Relaxed structures from a DFT study of these cases:
- a regular Si-Si bond with added H near the interface of Si4O5N2 on Si(001)
- a regular Si-Si bond near the interface of Si4O5N2 on Si(001)

They can include metastable forms and reference structures, such as a clean host or a free molecule. Learned potentials proposed many of the starting structures, and made any amorphous part.

A periodic cell (H7N22O54Si154, charge +1), relaxed in HSE06:
237
Lattice="11.5491 0 0 0 11.5491 0 -0.5436 -0.5228 28.8671" pbc="T T T"
O 10.914 7.283 0.164
O 3.3 11.32 0.341
O 0.391 11.354 0.324
Si 10.3 11.419 0.521
Si 9.3 3.833 0.578
O 5.154 6.031 0.612
Si 4.94 11.249 0.634
Si 2.196 3.564 0.664
Si 4.574 7.539 0.677
Si 5.183 3.292 0.834
Si 9.473 7.446 1.003
Si 2.274 7.584 1.04
Si 1.844 11.352 1.135
Si 9.564 1.788 1.83
O 5.552 8.076 1.862
Si 1.796 5.523 2.043
Si 9.554 9.577 1.971
Si 5.479 1.46 2.139
Si 5.467 5.24 2.052
Si 1.841 1.83 2.241
Si 9.379 5.515 2.232
Si 5.53 9.666 2.301
Si 1.815 9.424 2.393
Si 7.58 1.721 3.268
Si 11.356 1.861 3.422
Si 7.391 5.603 3.426
Si 11.401 5.559 3.437
Si 7.616 9.653 3.397
Si 3.648 5.563 3.522
Si 11.336 9.455 3.526
Si 3.698 1.726 3.64
Si 3.685 9.57 3.751
Si 7.494 3.647 4.74
Si 7.496 7.611 4.709
Si 7.58 -0.064 4.824
Si 11.352 7.498 4.821
Si 11.361 11.451 4.791
Si 3.699 3.687 4.924
Si 11.376 3.705 4.869
Si 3.695 7.517 4.883
Si 3.638 11.452 5.062
Si 9.402 7.534 6.141
Si 9.474 -0.102 6.198
Si 1.744 3.685 6.242
Si 5.643 3.673 6.222
Si 9.41 3.701 6.168
Si 1.732 7.536 6.193
Si 5.639 7.559 6.189
Si 5.656 11.428 6.226
Si 1.663 -0.11 6.261
Si 9.414 5.631 7.542
Si 1.705 9.478 7.538
Si 9.44 9.481 7.511
Si 1.72 1.785 7.619
Si 5.623 1.768 7.598
Si 9.449 1.796 7.576
Si 1.742 5.631 7.581
Si 5.645 5.629 7.554
Si 5.614 9.485 7.555
Si 3.677 1.758 8.925
Si 7.531 1.763 8.948
Si 3.695 5.638 8.917
Si 7.529 5.634 8.95
Si 11.349 5.636 8.924
Si 3.645 9.501 8.872
Si 7.534 9.495 8.911
Si 11.352 9.49 8.903
Si 11.359 1.784 8.962
Si -0.18 -0.157 10.311
Si 3.654 -0.164 10.287
Si 7.519 -0.156 10.322
Si -0.18 3.704 10.293
Si 3.683 3.684 10.262
Si 7.514 3.689 10.277
Si -0.178 7.591 10.268
Si 3.656 7.602 10.252
Si 7.526 7.587 10.279
Si 1.766 3.665 11.631
Si 5.594 3.695 11.634
Si 9.431 3.65 11.613
Si 1.741 7.566 11.649
Si 9.459 7.613 11.622
Si 5.578 7.669 11.607
Si 1.756 -0.164 11.687
Si 5.56 -0.154 11.664
Si 9.451 -0.148 11.681
Si 9.475 5.622 12.833
Si 5.527 5.709 12.851
Si 5.558 1.766 13.016
Si 1.754 5.595 12.956
Si 1.738 1.765 13.055
Si 9.438 1.77 13.051
Si 1.799 9.466 13.075
Si 5.608 9.528 13.11
Si 9.442 9.498 13.068
Si 7.513 5.785 14.037
Si -0.219 5.429 14.236
Si 3.683 5.681 14.315
Si -0.193 1.719 14.436
Si 7.479 1.732 14.377
Si 3.665 1.819 14.428
Si -0.161 9.433 14.39
Si 3.704 9.469 14.524
Si 7.554 9.642 14.509
Si 7.316 3.87 15.279
Si -0.113 7.362 15.501
Si 7.491 7.565 15.587
Si 3.602 3.81 15.741
Si -0.189 -0.227 15.803
Si 3.724 -0.09 15.807
Si -0.272 3.621 15.836
Si 3.724 7.486 15.877
Si 7.614 -0.005 16.053
Si 9.05 3.855 16.74
Si 9.467 7.035 16.691
Si 5.61 4.438 16.794
Si 1.683 6.866 16.927
Si 1.74 0.187 17.018
H 1.716 1.687 17.031
Si 5.759 6.785 16.952
Si 1.701 4.36 17.068
Si 5.568 -0.032 17.296
N 9.275 5.443 17.429
Si 9.677 -0.036 17.466
O 8.295 2.764 17.773
O 1.279 7.833 18.243
O 5.359 10.112 18.182
O 6.035 3.945 18.337
H 10.957 7.829 18.319
N 5.638 1.341 18.421
N 9.945 7.652 18.43
O 9.499 10.203 18.436
O 10.229 1.1 18.542
O 6.29 6.954 18.505
Si 6.889 2.589 18.597
O 1.975 3.709 18.556
Si 9.726 5.948 18.962
Si 1.845 -0.057 19.351
O 11.162 5.439 19.466
O 3.405 8.654 19.488
Si 9.374 8.987 19.474
Si 4.421 9.931 19.513
N 3.559 -0.117 19.6
Si 1.813 8.368 19.689
Si 4.538 1.307 19.79
N 1.047 1.477 19.943
Si 7.124 7.037 19.888
Si 10.872 1.312 20.036
Si 1.929 3.026 20.031
N 7.798 8.644 19.981
O 7.403 2.296 20.091
N 8.514 5.954 20.116
N 1.193 9.978 20.055
N 3.485 2.504 20.57
O 1.374 7.091 20.674
O 7.546 -0.327 20.79
Si 0.468 5.69 20.843
O 10.383 9.034 20.771
O 5.401 9.66 20.768
O 10.615 -0.021 20.902
O 10.157 2.483 20.901
H 6.138 6.81 20.941
O 1.333 4.282 20.979
Si 6.994 9.726 21.052
Si 7.047 1.169 21.221
Si -0.075 10.201 21.2
N 5.369 1.138 21.331
Si 9.027 5.654 21.747
N 10.76 5.886 22.032
H 2.913 0.497 22.084
Si 3.886 1.592 22.076
O 8.638 4.152 22.183
Si 9.254 2.663 22.262
O 7.998 1.642 22.434
O 8.077 6.697 22.531
O 7.303 9.245 22.57
O 0.562 10.377 22.676
Si 7.211 7.807 23.321
O 5.627 7.43 23.368
O 3.964 2.034 23.639
O 10.152 2.445 23.573
Si 10.96 6.171 23.734
H 1.182 4.663 23.776
O 10.809 7.75 24.09
Si 1.014 10.899 24.18
N 0.851 5.453 24.312
O 3.228 8.089 24.344
O 2.513 -0.048 24.372
H 7.076 4.366 24.355
O 9.62 5.548 24.421
O 0.045 0.558 24.614
Si 4.705 7.511 24.701
Si 3.591 1.046 24.922
N 7.824 7.752 24.913
Si 10.479 1.667 24.953
N 0.883 9.491 25.132
N 7.107 4.957 25.171
Si 8.377 6.092 25.317
O 4.913 0.265 25.427
O 4.609 6.027 25.379
Si 10.912 8.76 25.366
Si 2.198 8.498 25.55
O 9.787 9.909 25.46
O 9.21 0.913 25.612
N 5.375 8.618 25.833
O 11.001 2.78 25.985
Si 1.343 5.543 25.97
Si 7.054 8.834 26.041
N 7.269 10.555 26.037
O 3.045 1.968 26.128
Si 5.737 5.146 26.178
O 1.798 7.072 26.204
Si 8.898 11.014 26.267
O 2.475 4.471 26.392
Si 5.923 -0.083 26.667
O 10.898 7.913 26.733
O 2.958 9.364 26.665
N 5.1 3.68 26.806
N 8.878 6.167 26.933
Si 3.405 3.297 27.021
N -0.001 5.249 27.008
Si 4.452 9.096 27.19
O 6.468 1.299 27.311
Si -0.403 3.612 27.358
O 6.306 6.034 27.421
Si 10.464 6.51 27.43
O 7.461 8.379 27.549
Si 6.07 2.752 27.943
Si 7.637 6.798 27.945
N 5.092 10.536 27.892
O 9.222 11.016 27.856
O 0.712 2.841 28.22
O 4.374 7.894 28.245
O 9.875 3.59 28.317
O 7.424 3.427 28.504
H 1.215 7.289 28.547
N 3.184 2.998 28.732

A periodic cell (H7N22O54Si154, net moment 1 μB), relaxed in HSE06:
237
Lattice="11.5491 0 0 0 11.5491 0 -0.5436 -0.5228 28.8671" pbc="T T T"
O 10.906 7.293 0.162
O 3.294 11.326 0.339
O 0.384 11.357 0.321
Si 10.292 11.425 0.514
Si 9.292 3.842 0.582
O 5.146 6.037 0.611
Si 4.934 11.253 0.632
Si 2.192 3.569 0.653
Si 4.566 7.544 0.676
Si 5.182 3.299 0.829
Si 9.464 7.451 0.998
Si 2.266 7.591 1.035
Si 1.837 11.357 1.131
Si 9.557 1.793 1.827
O 5.542 8.08 1.863
Si 1.787 5.528 2.031
Si 9.546 9.582 1.966
Si 5.474 1.466 2.133
Si 5.459 5.245 2.05
Si 1.834 1.837 2.233
Si 9.366 5.523 2.232
Si 5.522 9.671 2.3
Si 1.808 9.43 2.39
Si 7.573 1.726 3.265
Si 11.35 1.866 3.417
Si 7.381 5.611 3.425
Si 11.394 5.563 3.428
Si 7.609 9.658 3.394
Si 3.636 5.567 3.513
Si 11.328 9.461 3.521
Si 3.69 1.731 3.633
Si 3.678 9.575 3.75
Si 7.488 3.654 4.735
Si 7.489 7.616 4.706
Si 7.574 -0.059 4.821
Si 11.347 7.5 4.811
Si 11.354 11.455 4.786
Si 3.69 3.692 4.916
Si 11.371 3.71 4.86
Si 3.687 7.519 4.876
Si 3.632 -0.091 5.058
Si 9.399 7.535 6.133
Si 9.468 -0.097 6.194
Si 1.737 3.691 6.235
Si 5.634 3.68 6.212
Si 9.407 3.708 6.159
Si 1.724 7.538 6.186
Si 5.63 7.56 6.182
Si 5.65 11.434 6.223
Si 1.656 -0.106 6.256
Si 5.638 5.632 7.549
Si 9.411 5.634 7.537
Si 1.699 9.48 7.531
Si 5.607 9.485 7.545
Si 9.437 9.48 7.502
Si 1.713 1.791 7.611
Si 5.616 1.78 7.59
Si 9.446 1.806 7.567
Si 1.736 5.634 7.577
Si 3.67 1.766 8.916
Si 7.527 1.78 8.935
Si 3.689 5.642 8.912
Si 7.525 5.633 8.941
Si 11.345 5.64 8.923
Si 3.639 9.501 8.863
Si 7.53 9.484 8.896
Si 11.348 9.491 8.897
Si 11.355 1.792 8.956
Si 3.648 7.605 10.249
Si -0.183 -0.153 10.299
Si 3.652 -0.159 10.268
Si 7.518 -0.153 10.277
Si -0.183 3.708 10.293
Si 3.677 3.689 10.258
Si 7.515 3.697 10.283
Si -0.184 7.596 10.268
Si 7.52 7.578 10.273
Si 5.575 -0.158 11.62
Si 9.432 -0.151 11.645
Si 1.764 3.677 11.633
Si 5.585 3.698 11.633
Si 9.435 3.656 11.623
Si 9.45 7.605 11.619
Si 5.57 7.657 11.602
Si 1.757 -0.16 11.669
Si 1.737 7.577 11.652
Si 9.483 5.624 12.856
Si 5.502 5.704 12.867
Si 5.579 1.745 12.982
Si 9.429 1.747 13.03
Si 1.746 1.766 13.04
Si 1.742 5.607 12.963
Si 9.418 9.508 13.037
Si 1.794 9.484 13.072
Si 5.625 9.539 13.071
Si 7.5 5.791 14.028
Si -0.205 5.473 14.277
Si 3.65 5.712 14.346
Si -0.197 1.697 14.401
Si 7.476 1.732 14.372
Si 3.696 1.812 14.388
Si -0.194 9.464 14.351
Si 3.737 9.514 14.483
Si 7.544 9.637 14.501
Si 7.315 3.876 15.269
Si -0.167 7.437 15.506
Si 7.513 7.555 15.576
Si 3.647 3.781 15.703
Si -0.174 -0.229 15.806
Si 3.726 -0.072 15.812
Si 11.227 3.591 15.781
Si 3.752 7.57 15.854
Si 7.613 -0.003 16.049
Si 9.042 3.87 16.739
Si 5.619 4.458 16.797
Si 9.463 7.096 16.77
Si 5.77 6.817 16.946
Si 1.673 7.226 16.903
H 1.748 1.789 16.964
Si 1.724 3.311 16.976
Si 1.771 11.196 17.038
Si 5.566 -0.024 17.312
H 1.742 5.797 17.327
N 9.288 5.436 17.402
Si 9.682 -0.032 17.466
O 8.284 2.765 17.76
O 1.302 8.112 18.225
O 5.351 10.13 18.207
O 6.035 3.96 18.337
N 5.638 1.36 18.43
N 9.744 7.641 18.407
O 9.47 10.239 18.443
O 10.231 1.123 18.529
O 6.293 6.989 18.496
Si 6.891 2.606 18.6
O 1.977 3.673 18.558
Si 9.688 6.016 18.941
Si 1.842 -0.046 19.371
Si 9.383 8.952 19.416
O 11.111 5.454 19.458
N 3.559 -0.08 19.607
O 3.41 8.689 19.59
Si 4.421 9.961 19.552
Si 1.795 8.446 19.716
Si 4.538 1.335 19.801
N 1.037 1.485 19.934
Si 7.138 7.08 19.881
Si 10.859 1.326 20.029
N 7.798 8.682 20.015
O 7.407 2.32 20.096
Si 1.918 3.031 20.051
N 8.478 5.938 20.124
N 1.207 10.042 20.152
N 3.474 2.522 20.598
O 1.351 7.117 20.628
O 10.376 9.052 20.747
O 7.56 -0.293 20.826
Si 0.441 5.72 20.795
O 5.412 9.73 20.806
O 10.584 0.013 20.916
O 10.156 2.508 20.895
H 6.136 6.857 20.925
O 1.322 4.312 20.955
Si 7.011 9.755 21.073
Si 7.052 1.197 21.232
Si -0.122 10.225 21.216
N 5.374 1.176 21.342
Si 9.018 5.664 21.728
N 10.755 5.901 22.023
H 2.929 0.494 22.099
Si 3.886 1.603 22.085
O 8.652 4.169 22.219
Si 9.263 2.681 22.263
O 7.995 1.677 22.449
O 8.085 6.699 22.556
O 7.302 9.27 22.603
O 0.469 10.404 22.722
Si 7.215 7.819 23.317
O 5.628 7.437 23.373
O 10.173 2.433 23.565
O 3.954 2.042 23.653
H 1.274 4.773 23.723
Si 10.957 6.183 23.716
O 10.798 7.763 24.083
Si 0.988 10.909 24.197
H 7.073 4.389 24.338
N 0.848 5.473 24.314
O 2.497 -0.046 24.375
O 9.639 5.557 24.446
O 3.222 8.092 24.351
O 0.052 0.573 24.689
Si 4.703 7.516 24.698
Si 3.577 1.045 24.923
N 7.82 7.757 24.92
Si 10.467 1.678 24.96
N 0.877 9.493 25.146
N 7.111 4.96 25.169
Si 8.38 6.1 25.312
O 4.898 0.261 25.431
O 4.607 6.031 25.376
Si 10.904 8.764 25.359
O 9.782 9.918 25.461
O 9.188 0.923 25.606
Si 2.193 8.503 25.557
N 5.369 8.621 25.836
O 10.954 2.802 25.997
Si 1.34 5.554 25.966
Si 7.049 8.836 26.04
N 7.261 10.557 26.039
O 3.039 1.966 26.136
Si 5.738 5.151 26.17
O 1.804 7.078 26.223
Si 8.889 11.022 26.26
O 2.471 4.477 26.389
Si 5.915 -0.082 26.664
O 10.886 7.919 26.729
O 2.955 9.373 26.67
N 5.097 3.684 26.8
N 8.87 6.169 26.935
Si 3.402 3.302 27.014
N -0.002 5.261 27.011
Si 4.448 9.1 27.189
O 6.458 1.3 27.308
Si -0.41 3.628 27.362
O 6.299 6.033 27.422
Si 10.456 6.518 27.427
O 7.45 8.383 27.552
Si 6.068 2.757 27.934
Si 7.629 6.801 27.942
N 5.089 10.539 27.894
O 9.215 11.028 27.852
O 0.714 2.845 28.204
O 4.371 7.899 28.248
O 9.89 3.619 28.354
O 7.431 3.424 28.487
H 1.207 7.303 28.545
N 3.184 3.005 28.729

A periodic cell (H7N22O54Si154, charge -1), relaxed in HSE06:
237
Lattice="11.5491 0 0 0 11.5491 0 -0.5436 -0.5228 28.8671" pbc="T T T"
O 10.913 7.271 0.148
O 3.297 11.317 0.339
O 0.388 11.35 0.322
Si 10.295 11.413 0.517
Si 9.301 3.826 0.575
O 5.152 6.022 0.613
Si 4.936 11.236 0.638
Si 2.2 3.562 0.662
Si 4.569 7.528 0.678
Si 5.188 3.287 0.832
Si 9.473 7.434 0.988
Si 2.268 7.579 1.035
Si 1.84 11.349 1.133
Si 9.56 1.782 1.829
O 5.54 8.066 1.867
Si 1.788 5.518 2.037
Si 9.548 9.566 1.961
Si 5.475 1.453 2.136
Si 5.464 5.232 2.055
Si 1.836 1.828 2.239
Si 9.371 5.509 2.226
Si 5.52 9.657 2.306
Si 1.808 9.42 2.388
Si 7.574 1.717 3.268
Si 11.35 1.857 3.422
Si 7.387 5.599 3.423
Si 11.393 5.552 3.431
Si 7.611 9.646 3.391
Si 3.638 5.555 3.515
Si 11.327 9.45 3.52
Si 3.692 1.722 3.638
Si 3.673 9.564 3.752
Si 7.485 3.646 4.74
Si 7.488 7.606 4.705
Si 7.573 -0.071 4.819
Si 11.342 7.491 4.812
Si 11.349 11.444 4.789
Si 3.687 3.683 4.923
Si 11.365 3.702 4.868
Si 3.68 7.507 4.875
Si 3.627 11.447 5.059
Si 9.394 7.528 6.134
Si 9.461 -0.109 6.199
Si 1.732 3.683 6.243
Si 5.631 3.675 6.22
Si 9.399 3.701 6.169
Si 1.719 7.529 6.187
Si 5.623 7.55 6.175
Si 5.647 11.425 6.22
Si 1.651 11.434 6.258
Si 9.4 5.634 7.545
Si 1.691 9.47 7.533
Si 5.595 9.473 7.536
Si 9.426 9.469 7.509
Si 1.704 1.781 7.615
Si 5.609 1.768 7.59
Si 9.435 1.794 7.573
Si 1.727 5.631 7.583
Si 5.63 5.632 7.553
Si 3.663 1.757 8.917
Si 7.514 1.768 8.941
Si 3.68 5.641 8.919
Si 11.335 5.64 8.929
Si 3.633 9.495 8.861
Si 7.508 9.468 8.892
Si 11.34 9.482 8.901
Si 11.344 1.782 8.959
Si 7.511 5.645 8.951
Si 3.641 -0.17 10.27
Si 7.49 -0.178 10.275
Si 11.352 -0.164 10.303
Si 3.666 3.683 10.256
Si 7.494 3.7 10.269
Si 11.354 3.703 10.289
Si -0.193 7.593 10.282
Si 3.641 7.607 10.257
Si 7.496 7.587 10.303
Si 5.555 -0.163 11.635
Si 9.405 -0.175 11.632
Si 1.751 3.668 11.627
Si 5.574 3.702 11.63
Si 9.41 3.66 11.601
Si 9.44 7.621 11.636
Si 5.54 7.656 11.644
Si 1.746 -0.161 11.672
Si 1.735 7.575 11.663
Si 9.459 5.626 12.841
Si 5.461 5.688 12.895
Si 9.374 1.736 12.974
Si 1.733 1.763 13.039
Si 5.553 1.754 12.976
Si 1.752 5.597 12.957
Si 1.783 9.487 13.084
Si 9.425 9.519 13.079
Si 5.588 9.551 13.117
Si 7.48 5.776 14.023
Si -0.213 5.454 14.226
Si -0.267 1.691 14.318
Si 7.454 1.734 14.357
Si 3.687 1.857 14.389
Si 3.618 5.615 14.403
Si -0.172 9.482 14.41
Si 3.688 9.526 14.541
Si 7.53 9.634 14.521
Si 7.281 3.869 15.271
Si -0.162 7.401 15.489
Si 7.5 7.537 15.577
Si 11.233 3.566 15.688
Si -0.17 -0.144 15.819
Si 3.676 -0.001 15.825
Si 3.482 3.72 15.847
Si 3.736 7.524 15.846
Si 7.6 0.006 16.052
Si 9.059 3.842 16.679
Si 9.466 7.067 16.749
Si 5.554 4.405 16.776
Si 5.755 6.768 16.934
Si 1.665 7.192 16.909
Si 1.716 0.523 17.03
Si 1.441 2.951 17.224
Si 5.543 0.006 17.3
N 9.293 5.406 17.374
Si 9.676 -0.022 17.481
H 1.714 5.811 17.46
O 8.305 2.738 17.728
H 0.191 2.79 18.088
O 1.327 8.236 18.132
O 5.336 10.144 18.179
O 6.06 3.955 18.319
N 5.656 1.362 18.446
N 9.756 7.609 18.39
O 9.466 10.195 18.386
O 6.29 6.968 18.484
O 10.207 1.062 18.616
Si 6.918 2.605 18.582
O 2.312 3.516 18.573
Si 9.691 5.98 18.911
Si 1.853 0.041 19.366
O 11.115 5.432 19.439
Si 9.4 8.931 19.384
Si 4.425 9.98 19.535
N 3.572 -0.062 19.613
Si 1.786 8.503 19.648
O 3.407 8.715 19.579
Si 4.57 1.342 19.827
Si 7.146 7.06 19.857
N 7.819 8.658 20
Si 10.892 1.353 20.074
N 1.074 1.505 20.08
O 7.441 2.314 20.082
Si 2.003 3.034 20.092
N 8.485 5.915 20.106
N 1.198 10.098 20.078
O 1.326 7.162 20.543
N 3.529 2.501 20.703
O 10.396 9.072 20.712
O 7.611 -0.313 20.803
Si 0.46 5.74 20.75
O 5.435 9.728 20.774
O 10.176 2.545 20.916
O 1.383 4.367 20.917
H 6.155 6.845 20.916
O 10.602 0.048 20.989
Si 7.034 9.744 21.043
Si 7.101 1.179 21.208
Si -0.102 10.246 21.184
N 5.431 1.135 21.355
Si 9.033 5.658 21.706
N 10.774 5.902 21.999
Si 3.954 1.546 22.126
H 3.049 0.395 22.152
O 8.655 4.178 22.237
Si 9.275 2.691 22.269
O 8.027 1.665 22.439
O 8.109 6.697 22.546
O 7.306 9.262 22.584
O 0.531 10.35 22.692
Si 7.228 7.813 23.297
O 5.641 7.424 23.368
O 10.172 2.45 23.586
O 3.995 2.008 23.691
H 1.344 4.836 23.679
Si 10.969 6.175 23.692
O 10.801 7.755 24.067
Si 1.002 10.88 24.17
H 7.079 4.386 24.318
N 0.856 5.463 24.302
O 2.499 -0.065 24.399
O 9.659 5.551 24.441
O 3.233 8.073 24.351
O 0.041 0.536 24.638
Si 4.716 7.501 24.692
Si 3.587 1.016 24.944
Si 10.479 1.654 24.948
N 7.829 7.747 24.906
N 0.887 9.473 25.14
N 7.122 4.945 25.157
Si 8.391 6.09 25.294
Si 10.913 8.746 25.348
O 4.619 6.014 25.369
O 4.899 0.222 25.455
O 9.791 9.898 25.467
O 9.203 0.904 25.607
Si 2.201 8.484 25.555
N 5.379 8.602 25.835
O 10.992 2.752 26.004
Si 1.348 5.534 25.954
Si 7.06 8.819 26.032
N 7.271 10.541 26.044
O 3.049 1.939 26.159
Si 5.75 5.132 26.16
O 1.819 7.056 26.224
Si 8.9 11.005 26.26
O 2.478 4.456 26.38
Si 5.926 -0.106 26.678
O 10.899 7.893 26.715
O 2.964 9.351 26.672
N 5.105 3.668 26.798
N 8.877 6.152 26.921
Si 3.409 3.287 27.017
N 0.004 5.237 26.995
Si 4.458 9.079 27.19
O 6.463 1.281 27.319
Si -0.398 3.603 27.356
O 6.308 6.013 27.416
Si 10.463 6.494 27.412
O 7.461 8.364 27.544
Si 6.072 2.742 27.936
Si 7.639 6.781 27.931
N 5.1 10.512 27.906
O 9.22 11.015 27.854
O 0.72 2.835 28.218
O 4.379 7.876 28.246
O 9.891 3.596 28.335
O 7.435 3.41 28.487
H 1.211 7.286 28.543
N 3.189 3.002 28.733

A periodic cell (H6N22O54Si154), relaxed in r2SCAN:
236
Lattice="11.5491 0 0 0 11.5491 0 -0.5436 -0.5228 28.8671" pbc="T T T"
O 10.913 7.281 0.157
O 3.304 11.327 0.321
O 0.395 11.354 0.298
Si 10.301 11.416 0.499
Si 9.301 3.838 0.565
O 5.153 6.019 0.593
Si 4.945 11.243 0.629
Si 2.2 3.559 0.661
Si 4.571 7.528 0.654
Si 5.2 3.279 0.829
Si 9.469 7.44 0.996
Si 2.269 7.588 1.008
Si 1.846 11.354 1.117
Si 9.557 1.787 1.809
O 5.541 8.065 1.849
Si 5.471 5.232 2.039
Si 1.786 5.527 2.017
Si 9.547 9.575 1.951
Si 5.482 1.452 2.137
Si 1.834 1.827 2.235
Si 9.374 5.512 2.223
Si 5.524 9.658 2.29
Si 1.812 9.423 2.372
Si 7.579 1.723 3.261
Si 11.346 1.861 3.41
Si 7.387 5.606 3.413
Si 11.397 5.559 3.422
Si 7.61 9.653 3.383
Si 3.64 5.559 3.498
Si 11.33 9.457 3.506
Si 3.692 1.725 3.631
Si 3.676 9.568 3.738
Si 7.486 3.653 4.731
Si 7.488 7.612 4.696
Si 7.573 -0.065 4.813
Si 11.344 7.5 4.803
Si 11.349 11.45 4.78
Si 3.685 3.69 4.912
Si 11.366 3.707 4.857
Si 3.682 7.511 4.863
Si 3.628 11.449 5.051
Si 9.395 7.536 6.126
Si 9.462 -0.102 6.192
Si 1.732 3.689 6.234
Si 5.63 3.682 6.21
Si 9.401 3.709 6.16
Si 1.721 7.537 6.177
Si 5.623 7.557 6.167
Si 5.647 11.431 6.215
Si 1.652 -0.109 6.25
Si 5.63 5.638 7.545
Si 9.401 5.642 7.537
Si 1.69 9.477 7.526
Si 5.596 9.479 7.531
Si 9.426 9.477 7.503
Si 1.705 1.788 7.609
Si 5.608 1.776 7.583
Si 9.434 1.803 7.566
Si 1.727 5.637 7.573
Si 3.663 1.766 8.913
Si 7.513 1.778 8.938
Si 3.679 5.647 8.91
Si 11.336 5.646 8.921
Si 7.512 5.651 8.943
Si 3.633 9.504 8.855
Si 7.508 9.478 8.889
Si 11.339 9.49 8.896
Si 11.344 1.792 8.953
Si 3.643 7.614 10.247
Si 3.64 -0.161 10.265
Si 7.486 -0.168 10.274
Si 11.349 -0.154 10.297
Si 3.667 3.692 10.253
Si 7.495 3.71 10.269
Si 11.353 3.712 10.286
Si 7.499 7.593 10.294
Si 11.354 7.6 10.274
Si 9.403 -0.16 11.628
Si 5.547 -0.145 11.638
Si 1.752 3.673 11.624
Si 5.575 3.712 11.63
Si 9.412 3.666 11.603
Si 1.735 7.584 11.649
Si 9.44 7.621 11.634
Si 5.544 7.664 11.633
Si 1.744 -0.143 11.666
Si 9.456 5.63 12.85
Si 1.756 5.611 12.947
Si 5.472 5.704 12.891
Si 9.368 1.745 12.98
Si 1.728 1.773 13.046
Si 5.547 1.769 12.987
Si 1.779 9.496 13.068
Si 9.407 9.525 13.067
Si 5.596 9.556 13.107
Si 7.481 5.776 14.04
Si -0.199 5.431 14.221
Si 11.278 1.694 14.326
Si 7.449 1.737 14.367
Si 3.677 1.874 14.403
Si 3.619 5.618 14.393
Si -0.178 9.521 14.388
Si 3.681 9.565 14.523
Si 7.527 9.645 14.528
Si 7.275 3.868 15.286
Si -0.244 7.409 15.446
Si 7.498 7.551 15.585
Si 11.214 3.563 15.706
Si -0.181 -0.139 15.84
Si 3.684 0.011 15.841
Si 3.815 7.532 15.837
Si 3.48 3.752 15.862
Si 7.602 0.007 16.062
Si 9.045 3.841 16.7
Si 1.673 7.547 16.698
Si 5.553 4.398 16.798
Si 9.438 7.074 16.792
Si 1.719 0.503 17.041
Si 5.795 6.753 16.972
Si 1.395 2.943 17.244
Si 5.556 -0.006 17.309
N 9.288 5.408 17.391
Si 9.662 -0.037 17.506
O 8.307 2.744 17.759
H 0.144 2.703 18.072
O 1.314 8.033 18.18
O 5.346 10.122 18.177
O 6.05 3.95 18.343
N 9.782 7.6 18.419
O 9.471 10.176 18.41
N 5.659 1.349 18.459
O 6.302 6.952 18.516
O 10.182 1.051 18.637
Si 6.916 2.6 18.61
O 2.228 3.553 18.59
Si 9.711 5.963 18.934
Si 1.853 0.015 19.376
O 11.148 5.416 19.439
Si 9.4 8.914 19.418
O 3.405 8.686 19.534
Si 4.431 9.955 19.533
N 3.571 -0.091 19.619
Si 1.796 8.45 19.689
Si 4.568 1.319 19.84
Si 7.155 7.034 19.898
N 7.818 8.636 20.02
Si 10.879 1.332 20.095
N 1.066 1.477 20.088
O 7.433 2.314 20.111
Si 1.988 3.017 20.112
N 8.498 5.889 20.119
N 1.186 10.048 20.055
O 1.339 7.132 20.593
N 3.525 2.488 20.692
O 10.395 9.037 20.747
O 7.6 -0.324 20.785
Si 0.458 5.705 20.786
O 5.428 9.694 20.779
O 10.168 2.536 20.922
H 6.155 6.806 20.94
O 10.594 0.016 20.997
O 1.377 4.332 20.963
Si 7.031 9.732 21.056
Si 7.097 1.163 21.229
Si -0.1 10.217 21.199
N 5.424 1.113 21.372
Si 9.028 5.639 21.73
N 10.769 5.871 22.014
Si 3.945 1.544 22.137
H 3.024 0.406 22.152
Si 9.269 2.683 22.283
O 8.626 4.161 22.25
O 8.037 1.632 22.457
O 8.115 6.705 22.543
O 7.312 9.269 22.598
O 0.57 10.338 22.682
Si 7.236 7.814 23.313
O 5.648 7.421 23.367
O 10.188 2.469 23.584
O 3.981 2.018 23.695
H 1.278 4.739 23.726
Si 10.973 6.163 23.708
O 10.81 7.748 24.06
Si 1.015 10.877 24.174
H 7.073 4.383 24.32
N 0.869 5.46 24.306
O 3.232 8.086 24.341
O 2.516 -0.079 24.406
O 9.656 5.538 24.448
O 0.05 0.542 24.612
Si 4.714 7.505 24.688
Si 10.496 1.664 24.946
N 7.843 7.745 24.915
Si 3.588 1.018 24.955
N 0.883 9.476 25.143
N 7.114 4.945 25.159
Si 8.391 6.079 25.309
Si 10.91 8.748 25.342
O 4.605 6.017 25.367
O 9.794 9.91 25.431
O 4.918 0.242 25.451
O 9.213 0.92 25.599
Si 2.204 8.494 25.553
N 5.386 8.609 25.825
O 11.022 2.765 25.992
Si 1.355 5.541 25.963
Si 7.068 8.824 26.033
N 7.28 10.546 26.028
O 3.034 1.933 26.168
Si 5.738 5.134 26.16
O 1.819 7.067 26.222
Si 8.907 11.013 26.24
O 2.481 4.458 26.389
Si 5.945 -0.094 26.674
O 10.881 7.901 26.714
O 2.969 9.37 26.664
N 5.102 3.664 26.793
N 8.872 6.142 26.936
Si 3.407 3.283 27.023
N 0.01 5.246 27.005
Si 4.464 9.091 27.178
O 6.499 1.289 27.316
Si -0.387 3.608 27.354
O 6.296 6.024 27.41
Si 10.46 6.498 27.42
O 7.464 8.37 27.549
O 9.23 11.013 27.833
Si 6.083 2.748 27.93
Si 7.629 6.783 27.941
N 5.112 10.523 27.897
O 0.728 2.826 28.21
O 4.386 7.875 28.223
O 9.894 3.594 28.323
O 7.435 3.448 28.473
H 1.206 7.311 28.521
N 3.195 2.994 28.739
